Relaxed structures: I4/mcm Fe2B(001) on Im-3m W(100)

2 cells of Fe2B(001) on 5 of W(100), with [110] along [02-1]; the film is strained by −1.7% and −1.7% in the plane and +1.9% along its normal. The learned potential PET-MAD placed the film on the substrate, for up to three pairs of terminations. DFT then relaxed up to 6 Å on each side of the interface, with the rest of the substrate held and the rest of the film rigid, and the same atoms of each slab alone.

The interface (24 B, 48 Fe and 40 W atoms), relaxed in r2SCAN+rVV10:
112
Lattice="3.1589 6.3177 0 -6.3177 3.1589 0 0 0 38.4" pbc="T T F"
W -1.573 1.579 7.069
W -4.732 4.738 7.069
W -1.573 4.738 7.069
W 1.586 4.738 7.069
W -1.573 7.897 7.069
W -6.315 3.159 8.464
W -3.156 3.159 8.464
W 0.002 3.159 8.464
W -3.156 6.318 8.464
W 0.002 6.318 8.464
W -1.579 1.58 10.115
W -4.738 4.738 10.115
W -1.579 4.738 10.115
W 1.58 4.738 10.115
W -1.579 7.897 10.115
W 0 0 11.658
W -3.159 3.159 11.658
W 0 3.159 11.658
W -3.159 6.318 11.658
W 0 6.318 11.658
W -1.578 1.579 13.258
W -4.737 4.739 13.257
W -1.579 4.74 13.257
W 1.58 4.739 13.258
W -1.578 7.898 13.258
W -6.316 3.158 14.848
W -3.155 3.159 14.848
W 0 3.16 14.848
W -3.157 6.322 14.848
W 0.002 6.319 14.815
W -1.574 1.574 16.433
W -4.735 4.74 16.418
W -1.581 4.745 16.43
W 1.576 4.737 16.431
W -1.571 7.903 16.431
W -0.004 6.315 17.887
W 0.01 3.109 18.065
W -6.259 3.167 18.065
W -3.157 3.215 18.066
W -3.206 6.318 18.066
B -4.731 4.742 18.856
B -1.57 3.166 19.608
B -3.147 7.903 19.608
B 0.017 6.325 19.96
Fe -0.159 1.819 20.404
Fe -4.96 2.996 20.403
Fe -2.978 4.513 20.403
Fe -4.495 6.494 20.403
Fe -2.871 1.855 20.455
Fe -0.264 4.477 20.452
Fe 1.862 6.048 20.457
Fe -1.834 6.6 20.451
B -1.567 3.166 21.45
B -3.146 7.902 21.45
B -4.726 4.745 21.684
B 0.013 6.324 21.688
Fe -1.808 1.355 22.616
Fe 0.249 2.91 22.605
Fe -6.049 3.402 22.605
Fe -3.383 3.422 22.605
Fe -1.325 4.976 22.616
Fe 1.362 4.986 22.616
Fe -3.402 6.088 22.605
Fe -1.336 7.662 22.615
B 0.013 6.325 23.643
B -1.566 3.166 23.749
B -4.725 4.745 23.656
B -3.146 7.904 23.749
Fe -2.88 1.849 24.761
Fe -0.249 1.852 24.761
Fe -4.99 2.904 24.761
Fe -2.883 4.48 24.761
Fe -0.252 4.483 24.761
Fe 1.855 6.059 24.761
Fe -4.46 6.587 24.761
Fe -1.828 6.59 24.761
B -1.566 3.166 25.837
B -4.725 4.745 25.837
B 0.013 6.325 25.837
B -3.146 7.904 25.837
Fe -1.832 1.324 26.913
Fe 0.275 2.9 26.913
Fe -6.039 3.428 26.913
Fe -3.408 3.431 26.913
Fe -1.301 5.007 26.913
Fe 1.331 5.011 26.913
Fe -3.411 6.063 26.913
Fe -1.304 7.639 26.913
B -1.566 3.166 27.989
B -4.725 4.745 27.989
B 0.013 6.325 27.989
B -3.146 7.904 27.989
Fe -2.88 1.849 29.066
Fe -0.249 1.852 29.066
Fe -4.99 2.904 29.066
Fe -2.883 4.48 29.066
Fe -0.252 4.483 29.066
Fe 1.855 6.059 29.066
Fe -4.46 6.587 29.066
Fe -1.828 6.59 29.066
B -1.566 3.166 30.142
B -4.725 4.745 30.142
B 0.013 6.325 30.142
B -3.146 7.904 30.142
Fe -1.832 1.324 31.218
Fe 0.275 2.9 31.218
Fe -6.039 3.428 31.218
Fe -3.408 3.431 31.218
Fe -1.301 5.007 31.218
Fe 1.331 5.011 31.218
Fe -3.411 6.063 31.218
Fe -1.304 7.639 31.218

The strained slab of I4/mcm Fe2B(001) alone (24 B and 48 Fe atoms), relaxed in r2SCAN+rVV10:
72
Lattice="3.1589 6.3177 0 -6.3177 3.1589 0 0 0 25.6" pbc="T T F"
B -1.555 3.172 7.226
B -4.715 4.751 7.226
B 0.024 6.33 7.226
B -3.135 7.91 7.226
Fe -2.859 1.849 7.937
Fe -0.233 1.868 7.937
Fe -4.99 2.915 7.937
Fe -2.878 4.476 7.937
Fe -0.252 4.494 7.937
Fe 1.86 6.055 7.937
Fe -4.439 6.588 7.937
Fe -1.813 6.606 7.937
B -1.556 3.172 9.096
B -4.715 4.752 9.096
B 0.024 6.331 9.096
B -3.135 7.91 9.096
Fe -1.82 1.33 10.115
Fe 0.286 2.908 10.115
Fe -6.029 3.435 10.115
Fe -3.398 3.437 10.115
Fe -1.291 5.014 10.115
Fe 1.341 5.016 10.115
Fe -3.399 6.068 10.115
Fe -1.293 7.646 10.115
B -1.556 3.172 11.189
B -4.714 4.752 11.189
B 0.024 6.331 11.189
B -3.135 7.911 11.189
Fe -2.869 1.855 12.262
Fe -0.238 1.858 12.262
Fe -4.98 2.91 12.262
Fe -2.873 4.486 12.262
Fe -0.242 4.489 12.262
Fe 1.865 6.066 12.262
Fe -4.449 6.593 12.262
Fe -1.818 6.597 12.262
B -1.556 3.172 13.338
B -4.714 4.752 13.338
B 0.024 6.331 13.338
B -3.135 7.911 13.338
Fe -1.821 1.331 14.414
Fe 0.286 2.907 14.414
Fe -6.028 3.434 14.414
Fe -3.397 3.438 14.414
Fe -1.29 5.014 14.414
Fe 1.341 5.017 14.414
Fe -3.4 6.069 14.414
Fe -1.293 7.645 14.414
B -1.556 3.172 15.491
B -4.714 4.752 15.491
B 0.024 6.331 15.491
B -3.135 7.911 15.491
Fe -2.869 1.855 16.567
Fe -0.238 1.858 16.567
Fe -4.98 2.91 16.567
Fe -2.873 4.486 16.567
Fe -0.242 4.489 16.567
Fe 1.865 6.066 16.567
Fe -4.449 6.593 16.567
Fe -1.818 6.597 16.567
B -1.556 3.172 17.643
B -4.714 4.752 17.643
B 0.024 6.331 17.643
B -3.135 7.911 17.643
Fe -1.821 1.331 18.719
Fe 0.286 2.907 18.719
Fe -6.028 3.434 18.719
Fe -3.397 3.438 18.719
Fe -1.29 5.014 18.719
Fe 1.341 5.017 18.719
Fe -3.4 6.069 18.719
Fe -1.293 7.645 18.719

The interface (24 B, 48 Fe and 40 W atoms), relaxed in r2SCAN+rVV10:
112
Lattice="3.1589 6.3177 0 -6.3177 3.1589 0 0 0 38.4" pbc="T T F"
W -1.573 1.579 6.743
W -4.732 4.738 6.743
W -1.573 4.738 6.743
W 1.586 4.738 6.743
W -1.573 7.897 6.743
W -6.315 3.159 8.138
W -3.156 3.159 8.138
W 0.002 3.159 8.138
W -3.156 6.318 8.138
W 0.002 6.318 8.138
W -1.579 1.58 9.788
W -4.738 4.738 9.788
W -1.579 4.738 9.788
W 1.58 4.738 9.788
W -1.579 7.897 9.788
W 0 0 11.332
W -3.159 3.159 11.332
W 0 3.159 11.332
W -3.159 6.318 11.332
W 0 6.318 11.332
W -1.579 1.58 12.912
W -4.737 4.737 12.914
W -1.578 4.74 12.914
W 1.578 4.737 12.914
W -1.58 7.899 12.914
W -3.158 3.162 14.485
W 0.004 3.158 14.485
W -3.159 6.318 14.501
W -0.003 6.319 14.485
W 3.158 6.315 14.485
W -1.579 1.58 16.051
W -4.728 4.735 16.072
W -1.575 4.749 16.072
W 1.576 4.729 16.072
W -1.589 7.901 16.072
W 0.004 3.123 17.627
W -3.123 3.164 17.626
W 3.124 6.315 17.627
W -0.003 6.355 17.626
W -3.158 6.318 17.692
B -4.737 3.161 19.138
B 0.002 4.74 19.137
Fe 0.184 1.378 19.868
Fe -3.34 1.785 19.868
Fe -1.374 3.343 19.868
Fe 1.443 3.445 19.864
Fe -3.442 4.602 19.865
Fe -1.44 6.035 19.865
Fe 1.377 6.137 19.868
Fe -2.873 8.037 19.865
B -4.737 3.161 20.898
B 0.002 4.74 20.897
B -1.578 1.581 21.051
B -3.157 6.319 21.128
Fe -0.234 0.248 22.028
Fe -2.922 2.915 22.028
Fe -0.244 2.925 22.028
Fe 0.248 6.555 22.028
Fe 1.815 4.492 22.058
Fe -4.488 4.974 22.058
Fe -1.812 4.989 22.058
Fe -1.826 7.665 22.058
B -1.578 1.581 23.025
B -3.157 6.319 23.051
B -4.737 3.161 23.173
B 0.002 4.74 23.173
Fe 0.249 1.324 24.178
Fe -3.405 1.839 24.178
Fe -1.32 3.408 24.178
Fe 1.325 3.413 24.188
Fe -3.409 4.484 24.188
Fe -1.322 6.067 24.188
Fe 1.324 6.072 24.178
Fe -2.905 8.155 24.188
B -1.578 1.581 25.252
B -4.737 3.16 25.252
B 0.002 4.74 25.252
B -3.157 6.319 25.252
Fe -0.26 0.267 26.328
Fe -2.895 2.895 26.328
Fe -0.264 2.898 26.328
Fe 1.843 4.474 26.328
Fe -4.471 5.002 26.328
Fe -1.84 5.005 26.328
Fe 0.267 6.582 26.328
Fe -1.843 7.637 26.328
B -1.578 1.581 27.404
B -4.737 3.16 27.404
B 0.002 4.74 27.404
B -3.157 6.319 27.404
Fe 0.264 1.316 28.48
Fe -3.419 1.847 28.48
Fe -1.312 3.423 28.48
Fe 1.319 3.426 28.48
Fe -3.423 4.478 28.48
Fe -1.316 6.054 28.48
Fe 1.316 6.057 28.48
Fe -2.892 8.161 28.48
B -1.578 1.581 29.556
B -4.737 3.16 29.556
B 0.002 4.74 29.556
B -3.157 6.319 29.556
Fe -0.26 0.267 30.633
Fe -2.895 2.895 30.633
Fe -0.264 2.898 30.633
Fe 1.843 4.474 30.633
Fe -4.471 5.002 30.633
Fe -1.84 5.005 30.633
Fe 0.267 6.582 30.633
Fe -1.843 7.637 30.633
B -1.578 1.581 31.709
B -3.157 6.319 31.709

The strained slab of I4/mcm Fe2B(001) alone (24 B and 48 Fe atoms), relaxed in r2SCAN+rVV10:
72
Lattice="3.1589 6.3177 0 -6.3177 3.1589 0 0 0 25.92" pbc="T T F"
B -4.736 3.16 6.853
B 0.002 4.74 6.853
Fe 0.202 1.296 7.59
Fe -3.357 1.866 7.59
Fe -1.293 3.36 7.59
Fe 1.381 3.445 7.59
Fe -3.441 4.539 7.59
Fe -1.377 6.034 7.59
Fe 1.297 6.119 7.59
Fe -2.872 8.098 7.59
B -4.736 3.16 8.653
B 0.002 4.74 8.653
B -1.577 1.581 8.759
B -3.157 6.319 8.759
Fe -0.24 0.255 9.746
Fe -2.915 2.907 9.746
Fe -0.251 2.918 9.746
Fe 1.824 4.486 9.746
Fe -4.483 4.982 9.746
Fe -1.82 4.993 9.746
Fe 0.255 6.561 9.746
Fe -1.831 7.656 9.746
B -1.577 1.581 10.75
B -3.157 6.319 10.75
B -4.736 3.16 10.866
B 0.002 4.74 10.866
Fe 0.255 1.323 11.888
Fe -3.41 1.839 11.888
Fe -1.319 3.414 11.888
Fe 1.328 3.419 11.888
Fe -3.415 4.487 11.888
Fe -1.324 6.061 11.888
Fe 1.323 6.066 11.888
Fe -2.899 8.152 11.888
B -1.577 1.581 12.96
B -4.736 3.161 12.96
B 0.002 4.74 12.96
B -3.157 6.319 12.96
Fe -0.26 0.267 14.036
Fe -2.895 2.895 14.036
Fe -0.263 2.898 14.036
Fe 1.844 4.474 14.036
Fe -4.471 5.002 14.036
Fe -1.839 5.005 14.036
Fe 0.268 6.582 14.036
Fe -1.843 7.637 14.036
B -1.577 1.581 15.112
B -4.736 3.161 15.112
B 0.002 4.74 15.112
B -3.157 6.319 15.112
Fe 0.264 1.316 16.189
Fe -3.419 1.847 16.189
Fe -1.312 3.423 16.189
Fe 1.319 3.426 16.189
Fe -3.422 4.478 16.189
Fe -1.315 6.054 16.189
Fe 1.316 6.057 16.189
Fe -2.891 8.161 16.189
B -1.577 1.581 17.265
B -4.736 3.161 17.265
B 0.002 4.74 17.265
B -3.157 6.319 17.265
Fe -0.26 0.267 18.341
Fe -2.895 2.895 18.341
Fe -0.263 2.898 18.341
Fe 1.844 4.474 18.341
Fe -4.471 5.002 18.341
Fe -1.839 5.005 18.341
Fe 0.268 6.582 18.341
Fe -1.843 7.637 18.341
B -1.577 1.581 19.417
B -3.157 6.319 19.417

The interface (24 B, 48 Fe and 40 W atoms), relaxed in r2SCAN+rVV10:
112
Lattice="3.1589 6.3177 0 -6.3177 3.1589 0 0 0 38.4" pbc="T T F"
W -1.573 1.579 6.804
W -4.732 4.738 6.804
W -1.573 4.738 6.804
W 1.586 4.738 6.804
W -1.573 7.897 6.804
W -6.315 3.159 8.199
W -3.156 3.159 8.199
W 0.002 3.159 8.199
W -3.156 6.318 8.199
W 0.002 6.318 8.199
W -1.579 1.58 9.849
W -4.738 4.738 9.849
W -1.579 4.738 9.849
W 1.58 4.738 9.849
W -1.579 7.897 9.849
W 0 0 11.393
W -3.159 3.159 11.393
W 0 3.159 11.393
W -3.159 6.318 11.393
W 0 6.318 11.393
W -1.579 1.584 12.987
W -4.739 4.734 12.987
W -1.583 4.739 12.987
W 1.579 4.738 12.973
W -1.575 7.897 12.987
W -6.307 3.16 14.553
W -3.159 3.159 14.595
W -0.01 3.158 14.552
W -3.158 6.308 14.553
W 0 6.328 14.552
W 1.579 4.738 16.073
W -1.552 1.6 16.177
W -4.767 4.718 16.177
W -1.6 4.766 16.176
W -1.558 7.87 16.178
W 0.016 3.35 17.694
W -3.353 6.336 17.698
W 0.193 6.301 17.695
W -3.178 9.279 17.698
W -3.162 3.168 17.823
Fe -1.261 2.646 19.703
Fe -5.081 3.676 19.71
Fe -2.662 5.071 19.712
Fe -0.532 7.569 19.702
Fe 1.36 2.937 19.844
Fe -0.24 4.948 19.84
Fe 1.774 6.544 19.842
Fe -2.95 7.693 19.846
B -3.172 3.16 20.442
B 1.564 4.741 20.928
B -0.014 1.582 20.992
B -1.594 6.32 20.991
Fe -1.932 1.889 21.898
Fe 0.238 3.439 21.947
Fe -4.414 4.432 21.901
Fe -1.901 4.402 21.901
Fe 2.893 6.042 21.947
Fe 0.264 6.068 21.946
Fe -3.451 6.572 21.948
Fe -1.285 8.238 21.899
B -0.014 1.581 22.92
B -1.593 6.32 22.92
B 1.565 4.74 22.999
B -3.173 3.161 23.136
Fe -1.313 2.884 24.075
Fe 1.302 2.888 24.072
Fe -5.033 3.438 24.075
Fe -2.896 5.021 24.075
Fe -0.287 5.003 24.071
Fe 1.828 6.593 24.071
Fe -2.9 7.637 24.071
Fe -0.291 7.618 24.075
B -0.014 1.582 25.153
B -3.173 3.161 25.153
B 1.565 4.74 25.153
B -1.594 6.32 25.153
Fe -1.856 1.847 26.229
Fe 0.251 3.423 26.229
Fe -4.49 4.475 26.229
Fe -1.859 4.478 26.229
Fe 0.248 6.054 26.229
Fe 2.879 6.058 26.229
Fe -3.435 6.585 26.229
Fe -1.328 8.161 26.229
B -0.014 1.582 27.305
B -3.173 3.161 27.305
B 1.565 4.74 27.305
B -1.594 6.32 27.305
Fe -1.332 2.895 28.381
Fe 1.3 2.899 28.381
Fe -5.015 3.426 28.381
Fe -2.908 5.002 28.381
Fe -0.276 5.006 28.381
Fe 1.831 6.582 28.381
Fe -2.911 7.634 28.381
Fe -0.28 7.637 28.381
B -0.014 1.582 29.458
B -3.173 3.161 29.458
B 1.565 4.74 29.458
B -1.594 6.32 29.458
Fe -1.856 1.847 30.534
Fe 0.251 3.423 30.534
Fe -4.49 4.475 30.534
Fe -1.859 4.478 30.534
Fe 0.248 6.054 30.534
Fe 2.879 6.058 30.534
Fe -3.435 6.585 30.534
Fe -1.328 8.161 30.534
B -0.014 1.582 31.61
B -3.173 3.161 31.61
B 1.565 4.74 31.61
B -1.594 6.32 31.61

The strained slab of I4/mcm Fe2B(001) alone (24 B and 48 Fe atoms), relaxed in r2SCAN+rVV10:
72
Lattice="3.1589 6.3177 0 -6.3177 3.1589 0 0 0 25.6" pbc="T T F"
Fe -1.361 2.845 6.904
Fe 1.245 2.924 6.904
Fe -4.996 3.477 6.904
Fe -2.862 4.978 6.904
Fe -0.258 5.056 6.904
Fe 1.877 6.558 6.904
Fe -2.94 7.584 6.904
Fe -0.335 7.662 6.904
B -0.019 1.582 7.99
B -3.178 3.161 7.988
B 1.56 4.741 7.988
B -1.599 6.32 7.99
Fe -1.861 1.847 9.044
Fe 0.246 3.424 9.044
Fe -4.495 4.476 9.044
Fe -1.864 4.478 9.044
Fe 0.243 6.055 9.044
Fe 2.874 6.057 9.044
Fe -3.441 6.585 9.044
Fe -1.334 8.162 9.044
B -0.019 1.582 10.111
B -3.178 3.161 10.112
B 1.56 4.741 10.112
B -1.599 6.32 10.111
Fe -1.336 2.897 11.188
Fe 1.296 2.898 11.188
Fe -5.021 3.426 11.188
Fe -2.914 5.003 11.188
Fe -0.282 5.005 11.188
Fe 1.825 6.583 11.188
Fe -2.915 7.635 11.188
Fe -0.284 7.637 11.188
B -0.019 1.582 12.262
B -3.178 3.161 12.262
B 1.56 4.741 12.262
B -1.599 6.32 12.262
Fe -1.861 1.847 13.338
Fe 0.246 3.423 13.338
Fe -4.495 4.475 13.338
Fe -1.864 4.479 13.338
Fe 0.243 6.055 13.338
Fe 2.874 6.058 13.338
Fe -3.44 6.586 13.338
Fe -1.333 8.162 13.338
B -0.019 1.582 14.414
B -3.178 3.161 14.414
B 1.56 4.741 14.414
B -1.599 6.32 14.414
Fe -1.337 2.896 15.491
Fe 1.295 2.899 15.491
Fe -5.02 3.427 15.491
Fe -2.913 5.003 15.491
Fe -0.281 5.006 15.491
Fe 1.826 6.582 15.491
Fe -2.916 7.634 15.491
Fe -0.285 7.638 15.491
B -0.019 1.582 16.567
B -3.178 3.161 16.567
B 1.56 4.741 16.567
B -1.599 6.32 16.567
Fe -1.861 1.847 17.643
Fe 0.246 3.423 17.643
Fe -4.495 4.475 17.643
Fe -1.864 4.479 17.643
Fe 0.243 6.055 17.643
Fe 2.874 6.058 17.643
Fe -3.44 6.586 17.643
Fe -1.333 8.162 17.643
B -0.019 1.582 18.719
B -3.178 3.161 18.719
B 1.56 4.741 18.719
B -1.599 6.32 18.719
